Relaxed crystal structures

Ca16YCu31O64 (P-1), relaxed in r2SCAN+U:
{"group": "P-1", "cell": {"a": 11.464, "b": 11.459, "c": 9.437, "alpha": 90.14, "beta": 90.18, "gamma": 88.98}, "sites": [["Y", "1a", 0, 0, 0], ["Cu", "1d", 0.5, 0, 0], ["Cu", "1c", 0, 0.5, 0], ["Cu", "1e", 0.5, 0.5, 0], ["Cu", "2i", 0.0072, 0.255, 1.0001], ["Cu", "2i", 0.5068, 0.2527, -0.0004], ["Cu", "2i", 0.2545, 0.0022, 0.4973], ["Cu", "2i", 0.2498, 0.5024, 0.499], ["Cu", "2i", 0.2546, 0.2549, 0.4998], ["Cu", "2i", 0.2458, 0.7499, 0.5028], ["Cu", "2i", 0.1369, 0.1338, 0.2522], ["Cu", "2i", 0.3792, 0.1277, 0.2482], ["Cu", "2i", 0.6259, 0.1247, 0.2503], ["Cu", "2i", 0.8753, 0.1164, 0.2585], ["Cu", "2i", 0.1229, 0.6276, 0.2496], ["Cu", "2i", 0.3721, 0.6259, 0.2508], ["Cu", "2i", 0.6225, 0.622, 0.2507], ["Cu", "2i", 0.8728, 0.6199, 0.2513], ["Ca", "2i", 0.0061, 0.1287, 0.6189], ["Ca", "2i", 0.5023, 0.1264, 0.6227], ["Ca", "2i", -0.0024, 0.6242, 0.6251], ["Ca", "2i", 0.4977, 0.6242, 0.6259], ["Ca", "2i", 0.259, 0.1297, 0.8725], ["Ca", "2i", 0.7445, 0.1208, 0.8708], ["Ca", "2i", 0.2468, 0.6275, 0.8747], ["Ca", "2i", 0.7466, 0.6215, 0.876], ["O", "2i", 0.0886, 0.0297, 0.8014], ["O", "2i", 0.5687, 0.0123, 0.8252], ["O", "2i", 0.0694, 0.5161, 0.8255], ["O", "2i", 0.5706, 0.511, 0.8256], ["O", "2i", 0.1806, 0.9916, 0.3258], ["O", "2i", 0.6727, 0.9855, 0.3289], ["O", "2i", 0.1794, 0.49, 0.3239], ["O", "2i", 0.6802, 0.4851, 0.3258], ["O", "2i", 0.8833, 0.17, 0.0698], ["O", "2i", 0.371, 0.2006, 0.0742], ["O", "2i", 0.8587, 0.6891, 0.0767], ["O", "2i", 0.3558, 0.6968, 0.0765], ["O", "2i", 0.3918, 0.3069, 0.5748], ["O", "2i", 0.8902, 0.3041, 0.5745], ["O", "2i", 0.3837, 0.8029, 0.5762], ["O", "2i", 0.8832, 0.7981, 0.5735], ["O", "2i", 0.3248, 0.2658, 0.3243], ["O", "2i", 0.8266, 0.2613, 0.3217], ["O", "2i", 0.3169, 0.7631, 0.3284], ["O", "2i", 0.8147, 0.7559, 0.326], ["O", "2i", 0.4357, 0.2412, 0.8245], ["O", "2i", 0.934, 0.235, 0.8268], ["O", "2i", 0.4224, 0.7355, 0.8261], ["O", "2i", 0.922, 0.73, 0.8257], ["O", "2i", 0.1131, 0.4497, 0.5742], ["O", "2i", 0.6131, 0.4458, 0.5757], ["O", "2i", 0.1185, 0.9425, 0.5634], ["O", "2i", 0.6098, 0.9431, 0.5772], ["O", "2i", 0.1631, 0.0671, 0.082], ["O", "2i", 0.6369, 0.0541, 0.0754], ["O", "2i", 0.1354, 0.5584, 0.0739], ["O", "2i", 0.6375, 0.5502, 0.0767]]}

Ca16LaCu31O64 (P-1), relaxed in r2SCAN+U:
{"group": "P-1", "cell": {"a": 11.515, "b": 11.445, "c": 9.451, "alpha": 89.95, "beta": 90.48, "gamma": 89.15}, "sites": [["La", "1a", 0, 0, 0], ["Cu", "1d", 0.5, 0, 0], ["Cu", "1c", 0, 0.5, 0], ["Cu", "1e", 0.5, 0.5, 0], ["Cu", "2i", 0.0043, 0.2576, 1.0029], ["Cu", "2i", 0.5075, 0.2538, 0], ["Cu", "2i", 0.2553, 0.0014, 0.4955], ["Cu", "2i", 0.2499, 0.5023, 0.4986], ["Cu", "2i", 0.2545, 0.2547, 0.4998], ["Cu", "2i", 0.2463, 0.7485, 0.4998], ["Cu", "2i", 0.1393, 0.1351, 0.2526], ["Cu", "2i", 0.3794, 0.1277, 0.2474], ["Cu", "2i", 0.6251, 0.1254, 0.2516], ["Cu", "2i", 0.8708, 0.1213, 0.2631], ["Cu", "2i", 0.123, 0.6287, 0.2479], ["Cu", "2i", 0.3722, 0.6251, 0.2499], ["Cu", "2i", 0.622, 0.6223, 0.2512], ["Cu", "2i", 0.8731, 0.6205, 0.251], ["Ca", "2i", 0.0075, 0.1283, 0.6194], ["Ca", "2i", 0.5025, 0.1265, 0.6222], ["Ca", "2i", -0.0027, 0.6234, 0.6242], ["Ca", "2i", 0.4979, 0.6241, 0.6258], ["Ca", "2i", 0.2628, 0.1302, 0.8708], ["Ca", "2i", 0.7415, 0.122, 0.8721], ["Ca", "2i", 0.2466, 0.6274, 0.8736], ["Ca", "2i", 0.747, 0.6216, 0.8768], ["O", "2i", 0.0975, 0.0254, 0.7957], ["O", "2i", 0.568, 0.0121, 0.8256], ["O", "2i", 0.0687, 0.5149, 0.8254], ["O", "2i", 0.5707, 0.5115, 0.8261], ["O", "2i", 0.1807, 0.9914, 0.3243], ["O", "2i", 0.6708, 0.986, 0.3312], ["O", "2i", 0.1791, 0.4909, 0.3233], ["O", "2i", 0.6797, 0.4855, 0.3265], ["O", "2i", 0.875, 0.1818, 0.0766], ["O", "2i", 0.3725, 0.202, 0.0739], ["O", "2i", 0.8604, 0.6916, 0.0767], ["O", "2i", 0.3557, 0.6957, 0.0756], ["O", "2i", 0.3916, 0.3066, 0.5745], ["O", "2i", 0.8905, 0.3034, 0.5775], ["O", "2i", 0.3836, 0.8019, 0.5751], ["O", "2i", 0.8834, 0.7986, 0.5729], ["O", "2i", 0.3239, 0.2652, 0.324], ["O", "2i", 0.8256, 0.266, 0.3269], ["O", "2i", 0.3175, 0.7625, 0.3267], ["O", "2i", 0.8141, 0.7556, 0.326], ["O", "2i", 0.4373, 0.2413, 0.8241], ["O", "2i", 0.9328, 0.2326, 0.8297], ["O", "2i", 0.4223, 0.7345, 0.8252], ["O", "2i", 0.9225, 0.7289, 0.8243], ["O", "2i", 0.1137, 0.4501, 0.5744], ["O", "2i", 0.6132, 0.4466, 0.5762], ["O", "2i", 0.1203, 0.9399, 0.5601], ["O", "2i", 0.6096, 0.9436, 0.5785], ["O", "2i", 0.1732, 0.0709, 0.0834], ["O", "2i", 0.6358, 0.0549, 0.0767], ["O", "2i", 0.1353, 0.5587, 0.073], ["O", "2i", 0.637, 0.5508, 0.0775]]}

SrCa15LaCu31O64 (P1), relaxed in r2SCAN+U:
{"group": "P1", "cell": {"a": 11.536, "b": 11.466, "c": 9.459, "alpha": 89.93, "beta": 90.54, "gamma": 89.16}, "sites": [["Sr", "1a", 0.9967, 0.9968, 0.0009], ["La", "1a", 0.2615, 0.1294, 0.8719], ["Cu", "1a", 0.5019, -0.0021, 0.0014], ["Cu", "1a", 0.0001, 0.5007, -0.0001], ["Cu", "1a", 0.5003, 0.5, 0], ["Cu", "1a", 0.0025, 0.2555, 0.0038], ["Cu", "1a", 0.996, 0.7442, 0.9967], ["Cu", "1a", 0.5118, 0.2553, 0.0007], ["Cu", "1a", 0.4919, 0.7452, 0.0001], ["Cu", "1a", 0.2554, -0.0002, 0.4943], ["Cu", "1a", 0.7446, 0.9987, 0.5044], ["Cu", "1a", 0.2498, 0.5027, 0.4988], ["Cu", "1a", 0.7501, 0.4979, 0.5014], ["Cu", "1a", 0.254, 0.2553, 0.4988], ["Cu", "1a", 0.7456, 0.7454, 0.5001], ["Cu", "1a", 0.2458, 0.7476, 0.4994], ["Cu", "1a", 0.7549, 0.2522, 0.5001], ["Cu", "1a", 0.1382, 0.1341, 0.2525], ["Cu", "1a", 0.86, 0.8656, 0.7474], ["Cu", "1a", 0.3803, 0.1278, 0.2483], ["Cu", "1a", 0.621, 0.8727, 0.7533], ["Cu", "1a", 0.6259, 0.1258, 0.2519], ["Cu", "1a", 0.3766, 0.8705, 0.7474], ["Cu", "1a", 0.8707, 0.121, 0.2628], ["Cu", "1a", 0.1278, 0.8769, 0.7363], ["Cu", "1a", 0.1228, 0.6283, 0.2479], ["Cu", "1a", 0.877, 0.3723, 0.7524], ["Cu", "1a", 0.3722, 0.6247, 0.2501], ["Cu", "1a", 0.6294, 0.3746, 0.7505], ["Cu", "1a", 0.622, 0.6225, 0.2512], ["Cu", "1a", 0.38, 0.3795, 0.7477], ["Cu", "1a", 0.8733, 0.6205, 0.2508], ["Cu", "1a", 0.1252, 0.3824, 0.7487], ["Ca", "1a", 0.0037, 0.1266, 0.6194], ["Ca", "1a", 0.9909, 0.8721, 0.3785], ["Ca", "1a", 0.5073, 0.1263, 0.6193], ["Ca", "1a", 0.4978, 0.8726, 0.3772], ["Ca", "1a", 0.9961, 0.6251, 0.6236], ["Ca", "1a", 0.002, 0.3762, 0.3761], ["Ca", "1a", 0.4991, 0.6235, 0.6254], ["Ca", "1a", 0.5033, 0.3765, 0.374], ["Ca", "1a", 0.7392, 0.8705, 0.1288], ["Ca", "1a", 0.7455, 0.1201, 0.8737], ["Ca", "1a", 0.2541, 0.8757, 0.1285], ["Ca", "1a", 0.2456, 0.628, 0.874], ["Ca", "1a", 0.7556, 0.373, 0.1269], ["Ca", "1a", 0.7475, 0.6231, 0.8773], ["Ca", "1a", 0.2521, 0.3815, 0.1262], ["O", "1a", 0.0978, 0.0242, 0.7927], ["O", "1a", 0.8988, 0.9743, 0.2073], ["O", "1a", 0.5679, 0.0124, 0.8262], ["O", "1a", 0.4312, 0.988, 0.1743], ["O", "1a", 0.0681, 0.517, 0.8251], ["O", "1a", 0.9322, 0.4856, 0.1746], ["O", "1a", 0.5713, 0.5107, 0.8264], ["O", "1a", 0.4293, 0.4885, 0.1737], ["O", "1a", 0.1806, 0.991, 0.3241], ["O", "1a", 0.8196, 0.0092, 0.6752], ["O", "1a", 0.6688, 0.9864, 0.3321], ["O", "1a", 0.332, 0.0107, 0.6668], ["O", "1a", 0.1789, 0.4907, 0.3242], ["O", "1a", 0.8208, 0.5098, 0.6766], ["O", "1a", 0.6797, 0.486, 0.3266], ["O", "1a", 0.3202, 0.5147, 0.6735], ["O", "1a", 0.8738, 0.1826, 0.0771], ["O", "1a", 0.1264, 0.8156, 0.9217], ["O", "1a", 0.3761, 0.2054, 0.0766], ["O", "1a", 0.6261, 0.798, 0.9267], ["O", "1a", 0.8613, 0.6921, 0.0767], ["O", "1a", 0.137, 0.3119, 0.9246], ["O", "1a", 0.3552, 0.6951, 0.0762], ["O", "1a", 0.6477, 0.3042, 0.9249], ["O", "1a", 0.3913, 0.3062, 0.5745], ["O", "1a", 0.6084, 0.6933, 0.4254], ["O", "1a", 0.8912, 0.3041, 0.5779], ["O", "1a", 0.1091, 0.6966, 0.4219], ["O", "1a", 0.3839, 0.7994, 0.5743], ["O", "1a", 0.6175, 0.199, 0.4245], ["O", "1a", 0.8833, 0.7992, 0.5722], ["O", "1a", 0.1166, 0.2005, 0.427], ["O", "1a", 0.3242, 0.2649, 0.3247], ["O", "1a", 0.676, 0.7353, 0.6762], ["O", "1a", 0.8267, 0.2668, 0.3272], ["O", "1a", 0.1743, 0.7329, 0.6724], ["O", "1a", 0.3173, 0.7618, 0.3266], ["O", "1a", 0.684, 0.2376, 0.6735], ["O", "1a", 0.8136, 0.7548, 0.3257], ["O", "1a", 0.1831, 0.2473, 0.6718], ["O", "1a", 0.4432, 0.2441, 0.8227], ["O", "1a", 0.5623, 0.7585, 0.1757], ["O", "1a", 0.9322, 0.2337, 0.8295], ["O", "1a", 0.068, 0.7665, 0.1702], ["O", "1a", 0.4225, 0.7312, 0.8246], ["O", "1a", 0.5806, 0.2665, 0.1752], ["O", "1a", 0.9227, 0.7301, 0.8243], ["O", "1a", 0.077, 0.2699, 0.176], ["O", "1a", 0.1131, 0.4524, 0.5743], ["O", "1a", 0.886, 0.5496, 0.4253], ["O", "1a", 0.6136, 0.4461, 0.5766], ["O", "1a", 0.3868, 0.5525, 0.4237], ["O", "1a", 0.121, 0.9376, 0.5586], ["O", "1a", 0.8788, 0.061, 0.44], ["O", "1a", 0.6098, 0.9435, 0.579], ["O", "1a", 0.3902, 0.0561, 0.4211], ["O", "1a", 0.1747, 0.0715, 0.0841], ["O", "1a", 0.8209, 0.9273, 0.9143], ["O", "1a", 0.6357, 0.0554, 0.0773], ["O", "1a", 0.367, 0.9391, 0.9245], ["O", "1a", 0.1357, 0.5579, 0.0735], ["O", "1a", 0.8648, 0.4428, 0.9268], ["O", "1a", 0.637, 0.551, 0.0775], ["O", "1a", 0.3635, 0.4489, 0.9222]]}

SrCa15YCu31O64 (P1), relaxed in r2SCAN+U:
{"group": "P1", "cell": {"a": 11.508, "b": 11.427, "c": 9.445, "alpha": 90.01, "beta": 90.64, "gamma": 89.1}, "sites": [["Sr", "1a", 0.9977, 0.9979, -0.0012], ["Y", "1a", 0.2594, 0.1287, 0.8728], ["Cu", "1a", 0.5005, 0.0003, 0.0007], ["Cu", "1a", -0.0002, 0.4986, 0], ["Cu", "1a", 0.4996, 0.5003, -0.0002], ["Cu", "1a", 0.004, 0.2538, 0.0028], ["Cu", "1a", 0.9964, 0.7439, 0.9971], ["Cu", "1a", 0.5057, 0.2527, -0.0017], ["Cu", "1a", 0.4914, 0.7471, 0.0003], ["Cu", "1a", 0.255, 0.0029, 0.4953], ["Cu", "1a", 0.7458, 0.9992, 0.5046], ["Cu", "1a", 0.2503, 0.502, 0.4992], ["Cu", "1a", 0.7501, 0.4978, 0.5012], ["Cu", "1a", 0.2556, 0.2535, 0.4989], ["Cu", "1a", 0.746, 0.7453, 0.5002], ["Cu", "1a", 0.2456, 0.7492, 0.5], ["Cu", "1a", 0.7542, 0.252, 0.4997], ["Cu", "1a", 0.1394, 0.1344, 0.2503], ["Cu", "1a", 0.861, 0.8646, 0.7473], ["Cu", "1a", 0.3785, 0.1269, 0.2466], ["Cu", "1a", 0.6212, 0.8733, 0.7534], ["Cu", "1a", 0.6248, 0.1259, 0.2513], ["Cu", "1a", 0.3742, 0.8775, 0.7483], ["Cu", "1a", 0.8712, 0.1209, 0.2622], ["Cu", "1a", 0.13, 0.8791, 0.7381], ["Cu", "1a", 0.1232, 0.6273, 0.2481], ["Cu", "1a", 0.8771, 0.3711, 0.752], ["Cu", "1a", 0.3717, 0.6261, 0.25], ["Cu", "1a", 0.6276, 0.3753, 0.7497], ["Cu", "1a", 0.6219, 0.6227, 0.2511], ["Cu", "1a", 0.3778, 0.3783, 0.7477], ["Cu", "1a", 0.8735, 0.62, 0.2509], ["Cu", "1a", 0.1286, 0.3767, 0.7496], ["Ca", "1a", 0.0065, 0.1257, 0.6208], ["Ca", "1a", 0.9919, 0.8721, 0.3787], ["Ca", "1a", 0.5054, 0.1275, 0.6205], ["Ca", "1a", 0.4981, 0.8737, 0.3773], ["Ca", "1a", 0.9972, 0.6229, 0.6243], ["Ca", "1a", 0.002, 0.375, 0.376], ["Ca", "1a", 0.4982, 0.6261, 0.6261], ["Ca", "1a", 0.5027, 0.3774, 0.3733], ["Ca", "1a", 0.7399, 0.8706, 0.1289], ["Ca", "1a", 0.745, 0.1202, 0.8733], ["Ca", "1a", 0.254, 0.8778, 0.1269], ["Ca", "1a", 0.2455, 0.6282, 0.874], ["Ca", "1a", 0.7535, 0.3717, 0.1258], ["Ca", "1a", 0.7475, 0.6229, 0.8773], ["Ca", "1a", 0.252, 0.3797, 0.1245], ["O", "1a", 0.106, 0.0281, 0.7967], ["O", "1a", 0.901, 0.9742, 0.2062], ["O", "1a", 0.5673, 0.0133, 0.8258], ["O", "1a", 0.4318, 0.9873, 0.1745], ["O", "1a", 0.0694, 0.5116, 0.8257], ["O", "1a", 0.9315, 0.4844, 0.1744], ["O", "1a", 0.5699, 0.5119, 0.826], ["O", "1a", 0.4287, 0.4891, 0.1736], ["O", "1a", 0.1816, 0.9911, 0.3231], ["O", "1a", 0.8217, 0.0092, 0.6754], ["O", "1a", 0.6701, 0.9869, 0.332], ["O", "1a", 0.3293, 0.0188, 0.6699], ["O", "1a", 0.1788, 0.4892, 0.3245], ["O", "1a", 0.8208, 0.5092, 0.6767], ["O", "1a", 0.6797, 0.4856, 0.326], ["O", "1a", 0.3214, 0.5157, 0.6737], ["O", "1a", 0.8733, 0.1835, 0.0765], ["O", "1a", 0.127, 0.8162, 0.9227], ["O", "1a", 0.3703, 0.2001, 0.0714], ["O", "1a", 0.626, 0.7986, 0.9267], ["O", "1a", 0.8616, 0.6916, 0.0766], ["O", "1a", 0.1422, 0.3018, 0.9227], ["O", "1a", 0.3547, 0.6967, 0.0758], ["O", "1a", 0.6422, 0.3032, 0.9232], ["O", "1a", 0.3922, 0.3079, 0.573], ["O", "1a", 0.6082, 0.6937, 0.4256], ["O", "1a", 0.8915, 0.3029, 0.5775], ["O", "1a", 0.1096, 0.6954, 0.4226], ["O", "1a", 0.3827, 0.805, 0.5752], ["O", "1a", 0.6163, 0.1999, 0.4237], ["O", "1a", 0.8846, 0.798, 0.5722], ["O", "1a", 0.1175, 0.1993, 0.4267], ["O", "1a", 0.3237, 0.2651, 0.323], ["O", "1a", 0.6766, 0.7356, 0.6764], ["O", "1a", 0.8254, 0.2666, 0.3265], ["O", "1a", 0.1734, 0.7339, 0.6728], ["O", "1a", 0.3171, 0.7635, 0.3271], ["O", "1a", 0.6831, 0.238, 0.6734], ["O", "1a", 0.8138, 0.7549, 0.3257], ["O", "1a", 0.1892, 0.2412, 0.6751], ["O", "1a", 0.4315, 0.2385, 0.8235], ["O", "1a", 0.5625, 0.7592, 0.1758], ["O", "1a", 0.933, 0.2321, 0.8286], ["O", "1a", 0.0686, 0.7661, 0.1707], ["O", "1a", 0.4203, 0.737, 0.8253], ["O", "1a", 0.5757, 0.2656, 0.1732], ["O", "1a", 0.9236, 0.7286, 0.8244], ["O", "1a", 0.0768, 0.2702, 0.1754], ["O", "1a", 0.115, 0.4478, 0.5754], ["O", "1a", 0.8866, 0.5489, 0.4255], ["O", "1a", 0.613, 0.4476, 0.5761], ["O", "1a", 0.3864, 0.5544, 0.424], ["O", "1a", 0.1209, 0.9399, 0.5603], ["O", "1a", 0.8803, 0.0607, 0.4397], ["O", "1a", 0.6105, 0.9446, 0.5791], ["O", "1a", 0.3904, 0.0573, 0.4212], ["O", "1a", 0.1764, 0.0735, 0.0794], ["O", "1a", 0.8215, 0.9267, 0.9141], ["O", "1a", 0.636, 0.0545, 0.0771], ["O", "1a", 0.362, 0.9506, 0.9225], ["O", "1a", 0.1355, 0.5567, 0.0732], ["O", "1a", 0.8641, 0.4412, 0.9267], ["O", "1a", 0.6367, 0.5511, 0.0771], ["O", "1a", 0.3625, 0.4483, 0.9225]]}

SrCa15YCu31O64 (P1), relaxed in r2SCAN+U:
{"group": "P1", "cell": {"a": 12.769, "b": 10.251, "c": 11.002, "alpha": 104.04, "beta": 62.71, "gamma": 96.14}, "sites": [["Sr", "1a", -0.001, 0.9967, 0.9986], ["Y", "1a", 0.1767, 0.2885, 0.0179], ["Cu", "1a", 0.377, 0.2524, 0.1265], ["Cu", "1a", 0.7497, 0.4957, 0.2496], ["Cu", "1a", 0.1258, 0.7514, 0.3731], ["Cu", "1a", 0.4989, 0.0003, 0.5007], ["Cu", "1a", 0.8749, 0.2481, 0.6257], ["Cu", "1a", 0.2523, 0.5036, 0.7501], ["Cu", "1a", 0.6235, 0.7478, 0.8745], ["Cu", "1a", 0.8742, 0.2528, 0.13], ["Cu", "1a", 0.2516, 0.5047, 0.2503], ["Cu", "1a", 0.6184, 0.7452, 0.378], ["Cu", "1a", 0.0007, 0.0008, 0.4995], ["Cu", "1a", 0.3797, 0.2555, 0.6237], ["Cu", "1a", 0.7482, 0.493, 0.7477], ["Cu", "1a", 0.1274, 0.7456, 0.8693], ["Cu", "1a", 0.5001, 0.0006, 0.0003], ["Cu", "1a", 0.9417, 0.1368, 0.3207], ["Cu", "1a", 0.3151, 0.3777, 0.4368], ["Cu", "1a", 0.6847, 0.6219, 0.5633], ["Cu", "1a", 0.0596, 0.8637, 0.6765], ["Cu", "1a", 0.437, 0.1294, 0.8143], ["Cu", "1a", 0.8152, 0.3685, 0.936], ["Cu", "1a", 0.186, 0.631, 0.0629], ["Cu", "1a", 0.5614, 0.8724, 0.1872], ["Cu", "1a", 0.7424, 0.9901, 0.2588], ["Cu", "1a", 0.1273, 0.2514, 0.3735], ["Cu", "1a", 0.4999, 0.5, 0.4999], ["Cu", "1a", 0.8729, 0.7485, 0.6263], ["Cu", "1a", 0.2568, 0.0101, 0.7434], ["Cu", "1a", 0.6243, 0.249, 0.8754], ["Cu", "1a", 0.0022, 0.4988, 0.0002], ["Cu", "1a", 0.376, 0.7508, 0.1241], ["Ca", "1a", 0.8223, 0.7096, 0.9833], ["Ca", "1a", 0.5479, 0.5282, 0.1395], ["Ca", "1a", 0.4553, 0.473, 0.8591], ["Ca", "1a", 0.9139, 0.7788, 0.2725], ["Ca", "1a", 0.0856, 0.221, 0.7283], ["Ca", "1a", 0.2999, 0.0303, 0.3876], ["Ca", "1a", 0.6999, 0.9693, 0.6127], ["Ca", "1a", 0.6708, 0.2797, 0.516], ["Ca", "1a", 0.3285, 0.7196, 0.4832], ["Ca", "1a", 0.0459, 0.5306, 0.6409], ["Ca", "1a", 0.9517, 0.4714, 0.3627], ["Ca", "1a", 0.4193, 0.7848, 0.7672], ["Ca", "1a", 0.5821, 0.2152, 0.2324], ["Ca", "1a", 0.7953, 0.0232, 0.8844], ["Ca", "1a", 0.2046, 0.9748, 0.1151], ["O", "1a", 0.1403, 0.1304, 0.862], ["O", "1a", 0.8608, 0.8739, 0.1453], ["O", "1a", 0.487, 0.3426, 0.9972], ["O", "1a", 0.5129, 0.6573, 0.003], ["O", "1a", 0.8621, 0.5842, 0.1206], ["O", "1a", 0.1431, 0.4126, 0.8804], ["O", "1a", 0.2373, 0.8414, 0.2439], ["O", "1a", 0.7628, 0.1579, 0.7546], ["O", "1a", 0.6098, 0.0952, 0.3749], ["O", "1a", 0.3881, 0.905, 0.6263], ["O", "1a", 0.987, 0.3395, 0.4959], ["O", "1a", 0.0136, 0.6603, 0.5034], ["O", "1a", 0.3628, 0.594, 0.6219], ["O", "1a", 0.6369, 0.4064, 0.3779], ["O", "1a", 0.733, 0.8381, 0.7449], ["O", "1a", 0.2671, 0.1617, 0.2552], ["O", "1a", 0.0665, 0.1396, 0.1517], ["O", "1a", 0.9346, 0.8621, 0.8421], ["O", "1a", 0.4256, 0.3544, 0.252], ["O", "1a", 0.5752, 0.6451, 0.7483], ["O", "1a", 0.7947, 0.6015, 0.3783], ["O", "1a", 0.2057, 0.3989, 0.6222], ["O", "1a", 0.1774, 0.8536, 0.4968], ["O", "1a", 0.8244, 0.1456, 0.5006], ["O", "1a", 0.5448, 0.1053, 0.6295], ["O", "1a", 0.453, 0.8961, 0.3721], ["O", "1a", 0.9252, 0.3492, 0.7515], ["O", "1a", 0.0758, 0.649, 0.2473], ["O", "1a", 0.2969, 0.611, 0.8781], ["O", "1a", 0.7052, 0.3894, 0.1212], ["O", "1a", 0.6704, 0.8509, 0.002], ["O", "1a", 0.326, 0.1533, 1], ["O", "1a", 0.7826, 0.0995, 0.1272], ["O", "1a", 0.2177, 0.9008, 0.8734], ["O", "1a", 0.1494, 0.3658, 0.2557], ["O", "1a", 0.8504, 0.6313, 0.7406], ["O", "1a", 0.5183, 0.604, 0.3783], ["O", "1a", 0.4808, 0.3957, 0.6221], ["O", "1a", 0.8942, 0.8621, 0.5098], ["O", "1a", 0.1069, 0.1398, 0.4906], ["O", "1a", 0.2856, 0.11, 0.6154], ["O", "1a", 0.7119, 0.8908, 0.3874], ["O", "1a", 0.6425, 0.3552, 0.7549], ["O", "1a", 0.3568, 0.6424, 0.2434], ["O", "1a", 0.0217, 0.6064, 0.8797], ["O", "1a", 0.9849, 0.3885, 0.1184], ["O", "1a", 0.3958, 0.8612, 0.0054], ["O", "1a", 0.6045, 0.1396, 0.9949], ["O", "1a", 0.8977, 0.2391, 0.9485], ["O", "1a", 0.1046, 0.7609, 0.051], ["O", "1a", 0.2671, 0.4977, 0.0723], ["O", "1a", 0.7314, 0.4961, 0.9246], ["O", "1a", 0.6368, 0.7383, 0.2001], ["O", "1a", 0.3595, 0.2642, 0.804], ["O", "1a", 0.0151, -0.0063, 0.3242], ["O", "1a", 0.9874, 1.0085, 0.674], ["O", "1a", 0.3984, 0.2498, 0.4467], ["O", "1a", 0.601, 0.7501, 0.5546], ["O", "1a", 0.7658, 0.4902, 0.572], ["O", "1a", 0.233, 0.5076, 0.4266], ["O", "1a", 0.1441, 0.7385, 0.6928], ["O", "1a", 0.8558, 0.2616, 0.3073], ["O", "1a", 0.5159, 0.9963, 0.8244], ["O", "1a", 0.4827, 0.0057, 0.1767]]}
